Relaxed structures: CuSn with Au on 2 of 10 Cu sites and Pb on 5 of 10 Sn sites

The cell and atoms relaxed within their starting symmetry. The learned potential PET-MAD chose the sites of any additives.

The crystal (Au2Cu8Pb5Sn5), relaxed in r2SCAN:
20
Lattice="6.7179 0.0022 -0.0158 0.0024 7.414 0.0061 -0.0841 -3.7002 8.2557" pbc="T T T"
Cu 3.367 3.592 0.093
Pb 4.286 6.12 0.838
Pb 0.988 4.918 0.961
Cu 5.359 3.561 1.631
Cu 2.055 0.192 1.661
Sn 6.368 1.247 2.522
Sn 3.028 2.503 2.547
Cu 4.039 0.1 3.242
Cu 0.65 3.575 3.34
Pb 1.681 -1.259 4.025
Pb 5.004 4.952 4.07
Cu 5.972 0.03 4.882
Cu 2.585 3.693 4.982
Sn 0.247 2.503 5.739
Pb 3.686 1.273 5.766
Cu 4.622 3.757 6.54
Au 1.229 -0.032 6.638
Sn 2.39 -2.498 7.395
Sn 5.505 -1.179 7.368
Au -0.058 -3.597 8.227
